Relaxed structures: amorphous Co71B22Zr7

A learned potential made each cell by melting and quenching, and DFT then relaxed it at 0 K.

A cell of the glass, with its volume free (B22Co70Zr7), relaxed in r2SCAN:
99
Lattice="10.0921 0 0 0 10.0921 0 0 0 10.0921" pbc="T T T"
Co 8.486 0.762 0.089
Zr 1.224 0.727 0.194
Co 9.571 3.011 0.207
Co 5.27 3.886 0.156
B 7.154 2.148 0.541
Co 3.068 4.337 0.845
Co 6.545 6.373 0.925
Co 4.06 6.451 0.935
B 1.469 3.19 0.999
Co 7.454 4.104 1.146
Co 1.983 8.419 1.162
B 4.516 0.64 1.319
Co 9.612 8.912 1.345
Co 8.833 6.683 1.63
Co 4.492 8.684 1.709
Co 5.654 2.21 1.848
Co 1.475 6.181 1.824
Zr 6.887 9.65 1.893
B 9.446 0.669 1.972
Co 2.938 1.866 2.101
Co 9.754 4.49 2.086
B 3.025 9.966 2.081
Co 8.217 2.131 2.224
Co 5.244 4.668 2.386
Co 0.504 2.347 2.508
B 3.318 5.632 2.567
Co 1.144 0.016 2.82
Co 2.271 3.903 3.005
B 6.763 3.402 3.083
Co 5.585 6.91 3.085
Co 7.569 5.271 3.287
Co 0.245 7.841 3.305
Co 4.642 0.45 3.382
B 9.544 5.999 3.431
Co 4.381 2.888 3.691
Co 7.957 7.685 3.701
Zr 2.832 7.961 3.726
B 5.207 8.711 3.77
Co 8.813 10.033 3.835
Co 6.79 1.583 4.028
B 0.268 1.349 4.151
Co 8.756 3.292 4.206
Co 1.267 5.544 4.224
Co 4.096 5.334 4.363
B 2.701 3.967 4.948
Zr 2.659 1.292 5.034
Co 0.902 3.149 4.987
Co 6.126 3.82 5.007
Co 0.77 9.521 5.046
Co 6.463 6.193 5.191
Co 6.585 9.13 5.2
B 4.462 9.54 5.208
Co 8.907 5.985 5.321
B 7.73 0.638 5.512
B 4.236 3.39 5.627
B 7.881 4.403 5.592
Co 4.605 7.532 5.611
Co 0.654 7.223 5.74
Co 5.353 1.303 5.773
Co 9.568 1.428 5.903
B 7.777 7.548 5.929
Co 2.603 6.013 6.133
Co 8.943 9.084 6.218
Co 2.588 8.709 6.382
Co 7.598 2.537 6.45
Co 4.764 5.336 6.67
Co 2.664 3.6 6.86
B 1.221 2.242 6.988
Co 1.011 0.242 7.236
Zr 9.883 4.299 7.226
Co 7.231 5.108 7.327
Co 6.302 7.561 7.346
Co 4.662 9.575 7.297
B 0.496 8.343 7.36
Co 8.874 7.104 7.693
Zr 5.208 2.939 7.81
Zr 7.254 0.087 7.876
Co 3.059 1.167 7.867
Co 3.815 7.313 7.944
Co 1.307 6.482 7.962
Co 9.615 1.748 8.256
Co 3.083 5.02 8.67
Co 1.995 8.667 8.75
Co 9.631 9.347 8.8
Co 7.643 2.941 8.877
Co 5.265 5.81 8.896
B 7.15 6.531 8.878
Co 1.716 3.002 8.982
B 6.879 4.764 9.337
Co 8.757 5.415 9.591
Co 5.603 8.213 9.593
Co 3.787 9.891 9.695
Co 5.786 1.022 9.756
B 2.247 6.71 9.878
Co 0.196 7.308 9.868
Co 7.983 8.068 9.861
Co 3.64 2.187 10.025
Co 0.918 4.985 9.963
B 3.538 7.981 9.96

A cell of the glass, with its volume free (B22Co72Zr7), relaxed in r2SCAN:
101
Lattice="10.1608 0 0 0 10.1608 0 0 0 10.1608" pbc="T T T"
Co 2.878 0.37 0.107
B 7.778 3.688 0.189
B 1.116 9.433 0.191
Co 0.302 7.546 0.531
Co 6.906 9.485 0.452
Co 9.372 9.711 0.675
Co 7.845 1.563 0.783
Co 3.595 4.1 0.787
Co 5.973 3.119 0.98
Co 7.162 5.456 1.021
B 3.605 2.131 1.144
Co 9.585 5.326 1.092
Co 5.176 0.861 1.17
Co 4.996 5.952 1.226
Co 0.724 1.181 1.329
B 0.403 3.355 1.303
Co 2.432 6.413 1.351
Zr 4.415 8.473 1.597
B 1.319 4.796 1.917
Co 8.422 3.441 1.993
Zr 7.856 7.763 2.059
B 8.069 0.072 2.198
Co 1.573 8.886 2.151
Co 2.968 0.727 2.446
B 6.32 9.917 2.355
Co 2.039 2.952 2.458
Co 6.775 1.78 2.915
Co 4.548 2.656 2.891
Co 6.34 4.263 2.89
Co 0.46 6.694 2.932
Co 3.988 4.907 2.998
Co 9.211 1.53 3.218
Co 8.28 5.588 3.298
Co 10.111 4.042 3.393
Co 9.604 9.274 3.356
Co 5.775 6.462 3.52
Co 2.899 7.286 3.606
Co 4.855 0.327 3.701
B 3.111 9.298 3.741
Co 2.029 5.046 3.864
Co 1.227 0.744 4.006
Co 7.192 9.87 4.144
B 1.172 2.768 4.227
Co 7.798 3.469 4.53
Co 4.875 8.324 4.692
B 7.988 1.486 4.822
B 4.115 6.224 4.753
Co 1.286 8.713 4.756
Co 5.397 4.202 4.931
Co 7.32 7.66 4.864
B 7.133 5.505 5.024
Co 9.555 7.439 5.037
Co 6.019 1.875 5.165
Zr 3.295 2.346 5.279
Co 9.191 5.102 5.388
Co 9.866 2.308 5.512
Co 1.543 6.523 5.517
B 5.343 10.144 5.642
Co 3.136 9.91 5.681
Co 1.188 4.114 5.778
Co 3.457 4.923 6.12
Co 5.638 6.347 6.094
Zr 8.641 9.808 6.317
Co 1.126 0.587 6.573
Co 7.829 2.24 6.72
B 10.144 6.14 6.777
Co 6.193 8.671 6.846
Co 7.01 4.516 6.894
Co 8.172 6.772 7.026
Zr 3.529 7.45 7.049
Co 5.161 3.136 7.144
B 4.431 9.832 7.14
Co 5.983 0.923 7.467
Co 9.429 4.071 7.466
B 9.658 1.796 7.581
B 4.863 5.301 7.603
Co 1.639 5.421 7.701
Co 3.171 1.357 7.806
Co 1.256 2.849 7.753
Zr 0.68 8.36 7.775
B 2.936 9.591 8.12
Co 3.31 3.876 8.315
B 6.873 9.534 8.555
Co 8.399 0.701 8.823
Co 7.063 2.728 8.809
Co 9.905 6.164 8.818
Co 0.657 0.722 8.943
Co 7.922 5.059 8.97
Co 8.453 8.319 8.96
Zr 6.082 7.141 9.112
Co 4.821 9.621 9.082
Co 5.552 4.497 9.306
Co 4.63 2.177 9.389
Co 3.579 5.951 9.369
B 1.687 6.648 9.383
B 6.312 0.922 9.545
Co 9.598 2.918 9.717
Co 2.65 8.299 9.712
Co 2.032 2.498 9.982
Co 1.395 4.702 9.964
B 8.487 6.686 10.115

A cell of the glass, with its volume free (B22Co70Zr7), relaxed in r2SCAN:
99
Lattice="10.0844 0 0 0 10.0844 0 0 0 10.0844" pbc="T T T"
Co 9.873 5.839 0.203
B 6.363 6.916 0.189
B 0.111 0.176 0.32
Co 3.186 2.778 0.299
Co 3.462 5.297 0.347
B 2.651 8.134 0.315
Co 6.455 9.481 0.32
Co 8.176 7.505 0.428
Zr 8.306 1.636 1.218
B 10.043 3.82 1.247
Co 5.623 5.449 1.264
Co 4.101 9.415 1.298
Co 0.981 1.956 1.403
B 5.541 0.819 1.548
Co 5.744 2.896 1.508
Co 8.055 4.299 1.497
B 9.824 7.357 1.634
Co 8.915 9.199 1.716
Co 1.673 6.812 1.856
Co 6.094 7.986 1.999
Co 3.865 7.099 2.123
Co 3.302 1.4 2.17
Zr 1.471 9.469 2.327
Zr 2.262 4.16 2.435
Co 9.945 5.451 2.524
Co 7.744 6.435 2.76
Co 6.925 0.096 2.888
B 6.599 4.656 2.851
Co 9.816 3.144 3.199
B 7.766 8.396 3.264
B 1.398 1.803 3.356
Co 5.175 1.538 3.493
Co 7.186 2.745 3.471
B 8.304 4.488 3.487
Co 4.316 9.197 3.542
Co 9.263 0.835 3.584
Co 9.833 7.692 3.627
Co 4.861 4.174 3.666
B 1.198 6.125 3.915
Co 5.41 6.672 3.858
Co 2.347 7.887 4.228
Co 3.115 2.55 4.391
Co 3.166 5.767 4.464
B 8.444 9.314 4.632
Co 2.594 0.284 4.688
Co 9.421 5.502 4.81
Co 6.187 8.878 4.845
Co 6.928 5.058 4.87
Co 7.88 7.278 5.027
Co 0.509 9.346 5.102
Co 7.175 0.902 5.279
Co 0.768 1.769 5.252
Co 5.692 2.817 5.416
Co 1.378 4.344 5.364
B 5.001 5.314 5.444
Co 4.669 0.712 5.615
B 9.175 0.53 5.669
Zr 8.669 3.174 5.665
Co 4.051 8.419 5.944
Co 3.768 3.947 6.066
B 2.218 9.032 6.201
Zr 0.821 7.003 6.328
Co 5.864 6.877 6.356
Co 2.604 2.095 6.665
Co 8.424 8.819 6.706
Co 7.999 5.937 6.95
Co 3.422 6.086 6.927
B 6.749 2.166 7.076
Co 6.167 4.373 7.136
Co 8.429 1.154 7.444
Co 0.689 3.001 7.427
B 1.704 4.908 7.381
Co 3.358 0.259 7.64
Co 4.771 2.27 7.621
Zr 5.973 9.777 7.631
Zr 0.63 10.047 7.714
B 4.589 7.571 7.776
Co 9.852 5.06 7.99
Co 8.115 3.343 8.193
Co 2.664 8.198 8.189
Co 3.167 3.997 8.331
Co 9.261 7.376 8.442
Co 6.866 7.591 8.452
Co 5.114 5.785 8.649
B 1.988 2.096 8.779
Co 1.841 6.207 9.074
Co 6.772 1.661 9.181
Co 8.494 9.628 9.249
Co 9.959 1.833 9.294
Co 7.51 5.399 9.349
Co 5.324 3.66 9.425
B 3.786 9.392 9.395
Co 1.195 3.868 9.716
Co 4.608 1.114 9.823
B 9.119 3.892 9.807
Co 4.602 7.664 9.834
Co 2.151 0.404 9.914
B 7.233 3.493 10.025
Co 0.628 8.298 10.072

A cell of the glass, with its volume free (B22Co72Zr7), relaxed in r2SCAN:
101
Lattice="10.1674 0 0 0 10.1674 0 0 0 10.1674" pbc="T T T"
Co 8.533 1.306 0.083
Co 7.179 3.524 0.107
Co 5.015 5.285 0.078
Co 0.362 5.4 0.233
Co 0.821 1.392 0.458
Co 5.085 9.318 0.494
B 8.625 4.885 0.717
Co 1.273 7.605 0.706
Co 3.723 7.405 0.769
Co 5.201 2.818 1.112
Co 8.931 7.134 1.104
Co 9.823 9.403 1.087
Co 2.913 2.186 1.327
Co 7.288 10.058 1.369
Co 6.465 7.736 1.571
B 6.953 1.899 1.656
Zr 2.489 9.823 1.654
Co 0.879 3.403 1.757
Co 8.588 3.045 1.925
Co 3.662 4.366 1.913
Co 1.876 5.816 2.155
Co 5.197 0.74 2.28
Co 9.763 1.062 2.413
Zr 6.831 5.029 2.518
Co 9.657 5.304 2.495
Co 4.683 6.392 2.549
B 2.664 7.624 2.619
Co 8.421 8.857 2.889
Co 0.457 7.734 2.961
B 8.488 6.929 3.142
B 6.403 9.399 3.119
Co 4.495 8.641 3.18
Co 7.688 1.05 3.556
Co 1.668 1.359 3.568
Co 3.877 2.24 3.578
Co 6.185 2.802 3.599
Co 2.094 3.976 3.688
B 3.688 0.238 3.863
Co 6.645 7.504 4.044
Co 4.455 4.521 4.162
Co 3.036 6.453 4.228
Co 0.027 9.804 4.209
Zr 9.698 3.069 4.292
Co 0.718 5.798 4.447
Co 2.319 8.934 4.358
B 5.14 6.408 4.555
B 7.388 9.412 4.606
Co 8.516 5.67 4.683
Co 5.544 0.383 4.832
B 0.716 7.817 4.974
Co 8.82 7.992 5.097
B 2.144 2.566 5.178
Co 6.487 4.908 5.451
Co 7.263 2.517 5.639
Co 3.074 0.799 5.717
Co 4.513 8.265 5.661
Co 0.651 1.173 5.815
Co 8.376 0.487 5.948
Co 2.339 4.648 5.897
Zr 4.63 2.853 6.172
Co 2.212 7.255 6.204
Co 4.328 5.9 6.314
Co 6.787 8.834 6.44
Co 8.805 4.238 6.484
Co 10.084 6.352 6.536
B 9.309 2.205 6.591
B 4.652 0.012 6.653
Co 7.719 6.68 6.909
Zr 0.061 8.965 7.096
Co 1.933 2.685 7.221
B 6.884 3.851 7.189
B 5.681 7.362 7.332
B 1.773 0.62 7.387
Co 6.306 0.907 7.374
Co 2.898 9.133 7.388
B 2.542 5.864 7.576
B 10.009 3.264 7.802
Co 5.963 5.429 7.981
Co 7.901 2.369 8.134
Co 0.833 4.911 8.097
Co 0.093 1.366 8.233
Co 3.567 4.308 8.185
Co 5.108 9.079 8.278
Co 3.983 6.953 8.478
Co 8.325 4.774 8.612
Co 1.564 7.306 8.607
Co 5.516 3.14 8.726
Co 9.36 6.743 8.817
Zr 3.627 1.212 8.963
Zr 7.559 8.829 9.102
Co 1.488 9.672 9.306
B 3.276 8.748 9.412
B 9.704 10.094 9.404
B 10.029 8.415 9.535
Co 1.777 3.272 9.583
Co 6.239 1.117 9.776
Co 9.635 3.295 9.85
B 5.524 7.356 9.768
Co 2.623 5.49 10.011
Co 7.177 6.197 10.01
B 3.777 3.554 10.057
